Relaxed surfaces of Sr2GeTiO6 (P4/mmm)

Miller indices refer to the conventional cell with roughly a = 5.4 Å, c = 3.9 Å. A slab's termination, or an adsorbate's site, needn't be the most stable one. Unless it was free, the lattice is the bulk crystal's, which may come from another functional.

A (101) slab (4 Ge, 24 O, 8 Sr and 4 Ti atoms), relaxed in r2SCAN with the first 12 atoms held:
40
Lattice="5.4316 0 0 0 6.6756 0 0 0 28.0309" pbc="T T F"
O 1.333 3.428 12.408
O 4.098 3.428 12.408
Ti 2.716 2.303 13.212
O 0 5.641 13.212
Sr 2.716 5.641 13.212
O 1.333 1.178 14.015
O 4.098 1.178 14.015
Ge 0 0.093 14.791
Sr 0 3.431 14.791
O 2.716 3.431 14.791
O 1.333 5.684 15.566
O 4.098 5.684 15.566
O 0.005 3.221 7.353
Sr -0.001 5.423 8.384
O 2.717 5.375 8.596
Ge 5.429 2.19 8.681
O 1.332 1.135 9.133
O 4.083 1.147 9.128
Ti 2.715 6.57 9.891
Sr 2.714 3.323 10.137
O 5.431 3.39 10.066
O 1.316 5.598 10.867
O 4.121 5.602 10.864
O 2.715 1.211 11.635
Sr 0 1.113 11.69
Ge 0 4.534 11.675
Sr 2.716 1.237 16.331
O 0 1.21 16.414
Ti 2.716 4.494 16.355
O 1.363 3.416 17.125
O 4.071 3.418 17.124
Sr 0 5.694 17.863
O 2.715 5.672 18.006
Ge 0 2.441 18.089
O 1.307 1.306 18.846
O 4.119 1.31 18.844
Ti 2.715 0.243 19.368
O 0 3.697 19.367
Sr 2.715 3.661 19.646
O 2.716 5.86 20.714

A (112) slab (6 Ge, 36 O, 12 Sr and 6 Ti atoms), relaxed in r2SCAN:
60
Lattice="7.6814 0 0 0 8.6062 0 0 0 25.7918" pbc="T T F"
O 4.629 1.126 7.204
Sr 5.651 7.607 7.746
O 7.002 2.946 7.822
O 1.884 1.899 8.43
Ti 3.692 1.484 8.587
O 7.645 6.068 8.556
O 4.017 5.988 8.678
Ge 0.148 1.818 8.751
O 7.383 0.163 9.146
Sr 2.048 4.528 9.277
Sr 5.882 4.387 9.413
O 3.969 8.605 9.599
O 4.114 2.738 9.909
Ti 0.085 6.862 10.114
Ge 3.906 6.86 10.281
O 2.002 6.986 10.336
O 5.823 6.932 10.403
O 0.071 2.464 10.453
O 0.139 5.155 11.094
Sr 5.83 0.847 11.24
O 3.855 5.231 11.206
Sr 2.012 0.836 11.285
O 1.987 3.428 11.95
Ge 0.101 3.523 12.04
Ti 3.926 3.529 12.043
O 5.889 3.503 11.992
O 0.086 7.939 12.05
O 3.928 7.725 12.112
O 3.93 1.691 12.736
Sr 1.999 6.087 12.896
Sr 5.839 6.091 12.895
O 0.089 1.881 13.056
Ti 0.085 0.044 13.748
O 3.926 4.24 13.742
O 0.087 4.454 13.68
Ge 3.941 0.049 13.752
O 2.048 0.069 13.799
O 5.828 0.144 13.841
Sr 5.852 2.736 14.507
Sr 1.99 2.726 14.551
O 0.014 6.948 14.586
O 3.98 7.024 14.697
O 3.911 1.108 15.339
O 1.982 5.246 15.389
O 5.843 5.193 15.456
Ge 0.065 5.319 15.511
Ti 3.926 5.316 15.678
O 0.274 0.835 15.883
O 0.129 3.574 16.193
Sr 2.041 7.792 16.379
Sr 5.889 7.651 16.515
O 3.542 3.409 16.646
Ge 3.989 1.755 17.041
O 0.176 6.19 17.114
Ti 7.533 2.088 17.205
O 3.804 6.111 17.236
O 5.725 1.674 17.362
O 3.162 0.626 17.97
Sr 1.81 4.572 18.046
O 0.789 2.447 18.587

A (101) slab (4 Ge, 24 O, 8 Sr and 4 Ti atoms), relaxed in r2SCAN with the first 15 atoms held:
40
Lattice="5.4316 0 0 0 6.6756 0 0 0 27.2558" pbc="T T F"
O 1.333 3.428 11.633
O 4.098 3.428 11.633
Ti 2.716 2.303 12.437
O 0 5.641 12.437
Sr 2.716 5.641 12.437
O 1.333 1.178 13.24
O 4.098 1.178 13.24
Ge 0 0.093 14.015
Sr 0 3.431 14.015
O 2.716 3.431 14.015
O 1.333 5.684 14.791
O 4.098 5.684 14.791
O 0 1.221 15.594
Sr 2.716 1.221 15.594
Ti 2.716 4.559 15.594
Ge 0 2.225 7.736
O 2.716 5.4 7.821
Sr 0 5.589 7.859
O 1.314 1.135 8.436
O 4.118 1.135 8.436
Ti 2.716 6.64 9.125
O 0 3.446 9.201
Sr 2.716 3.357 9.387
O 1.313 5.605 10.107
O 4.119 5.605 10.107
Sr 0 1.146 10.89
O 2.716 1.208 10.865
Ge 0 4.54 10.905
O 1.364 3.451 16.369
O 4.067 3.451 16.369
Sr 0 5.699 17.156
Ge 0 2.466 17.298
O 2.716 5.712 17.257
O 1.332 1.316 18.029
O 4.1 1.316 18.029
Ti 2.716 0.251 18.614
O 0 3.67 18.612
Sr 2.716 3.659 18.882
O 1.97 5.83 19.987
O 3.462 5.83 19.987

A (102) slab (12 Ge, 72 O, 24 Sr and 12 Ti atoms), relaxed in r2SCAN with the first 44 atoms held:
120
Lattice="10.8632 0 0 0 11.5356 0 0 0 26.3642" pbc="T T F"
O 1.333 8.982 11.355
O 4.098 8.982 11.355
O 6.765 8.982 11.355
O 9.53 8.982 11.355
O 0 1.959 11.803
Sr 2.716 1.959 11.803
O 5.432 1.959 11.803
Sr 8.147 1.959 11.803
Ge 0 7.726 11.803
Ge 5.432 7.726 11.803
O 1.333 6.471 12.252
O 4.098 6.471 12.252
O 6.765 6.471 12.252
O 9.53 6.471 12.252
Ti 2.716 5.169 12.717
Ti 8.147 5.169 12.717
Sr 0 10.937 12.717
O 2.716 10.937 12.717
Sr 5.432 10.937 12.717
O 8.147 10.937 12.717
O 1.333 3.867 13.182
O 4.098 3.867 13.182
O 6.765 3.867 13.182
O 9.53 3.867 13.182
Ge 0 2.611 13.631
Ge 5.432 2.611 13.631
O 0 8.379 13.631
Sr 2.716 8.379 13.631
O 5.432 8.379 13.631
Sr 8.147 8.379 13.631
O 1.333 1.356 14.079
O 4.098 1.356 14.079
O 6.765 1.356 14.079
O 9.53 1.356 14.079
Ti 2.716 0.054 14.544
Ti 8.147 0.054 14.544
Sr 0 5.822 14.544
O 2.716 5.822 14.544
Sr 5.432 5.822 14.544
O 8.147 5.822 14.544
O 1.333 10.288 15.009
O 4.098 10.288 15.009
O 6.765 10.288 15.009
O 9.53 10.288 15.009
O 0.001 7.639 7.361
O 5.432 7.639 7.361
O 0 0.459 8.188
O 5.432 0.459 8.188
Sr 2.716 0.564 8.274
Sr 8.148 0.564 8.274
Ge 0 6.265 8.331
Ge 5.431 6.265 8.331
O 1.397 5.221 8.572
O 4.032 5.223 8.571
O 6.828 5.221 8.572
O 9.464 5.223 8.571
Sr 0 9.59 8.952
Sr 5.431 9.59 8.952
O 2.716 9.672 9.05
O 8.147 9.672 9.05
Ti 2.716 3.902 9.152
Ti 8.148 3.902 9.152
O 1.386 2.571 9.408
O 4.049 2.574 9.407
O 6.817 2.571 9.408
O 9.481 2.574 9.407
Ge 0 1.255 9.81
Ge 5.432 1.255 9.81
O 0 7.063 10.004
O 5.432 7.063 10.004
Sr 2.716 7.175 9.981
Sr 8.147 7.175 9.981
O 1.359 0.096 10.445
O 4.071 0.098 10.443
O 6.79 0.096 10.445
O 9.502 0.098 10.443
Ti 2.715 10.28 10.815
Ti 8.147 10.28 10.815
Sr 0 4.414 10.912
Sr 5.432 4.414 10.912
O 2.716 4.483 10.859
O 8.147 4.483 10.859
O 0 3.263 15.423
O 5.432 3.263 15.423
Sr 2.716 3.373 15.432
Sr 8.147 3.373 15.432
Ge 0 9.02 15.49
Ge 5.432 9.02 15.49
O 1.324 7.722 15.89
O 4.109 7.721 15.891
O 6.756 7.722 15.89
O 9.541 7.721 15.891
Sr 0 0.615 16.326
Sr 5.432 0.615 16.326
O 2.716 0.732 16.424
O 8.147 0.732 16.424
Ti 2.716 6.535 16.571
Ti 8.147 6.535 16.571
O 1.274 5.171 16.962
O 4.156 5.169 16.961
O 6.705 5.171 16.962
O 9.587 5.169 16.961
Ge 0 3.859 17.142
Ge 5.432 3.859 17.142
O 0 9.639 17.248
O 5.432 9.639 17.248
Sr 2.716 9.765 17.371
Sr 8.148 9.765 17.371
O 1.245 2.659 17.775
O 4.188 2.658 17.776
O 6.677 2.659 17.775
O 9.62 2.658 17.776
Sr 0 7.222 18.046
Sr 5.432 7.222 18.046
Ti 2.716 1.591 18.082
Ti 8.148 1.591 18.082
O 2.716 7.354 18.169
O 8.147 7.354 18.169
O 2.716 0.17 19.039
O 8.147 0.17 19.039

A (001) slab (3 Ge, 18 O, 6 Sr and 3 Ti atoms), relaxed in r2SCAN with the first 10 atoms held:
30
Lattice="5.4316 0 0 0 5.4316 0 0 0 25.1024" pbc="T T F"
Ge 0 0 11.581
O 1.333 1.333 11.581
O 4.098 1.333 11.581
Ti 2.716 2.716 11.581
O 1.333 4.098 11.581
O 4.098 4.098 11.581
O 0 0 13.521
Sr 2.716 0 13.521
Sr 0 2.716 13.521
O 2.716 2.716 13.521
O 1.328 1.328 7.695
O 4.104 1.328 7.695
O 1.328 4.104 7.695
O 4.104 4.104 7.695
Ge 0 0 7.829
Ti 2.716 2.716 7.753
Sr 2.716 0 9.539
Sr 0 2.716 9.539
O 2.716 2.716 9.59
O 0 0 9.674
Ge 0 0 15.489
O 1.337 1.337 15.467
O 4.095 1.337 15.467
Ti 2.716 2.716 15.517
O 1.337 4.095 15.467
O 4.095 4.095 15.467
Sr 2.716 0 17.243
Sr 0 2.716 17.243
O 0 0 17.384
O 2.716 2.716 17.428
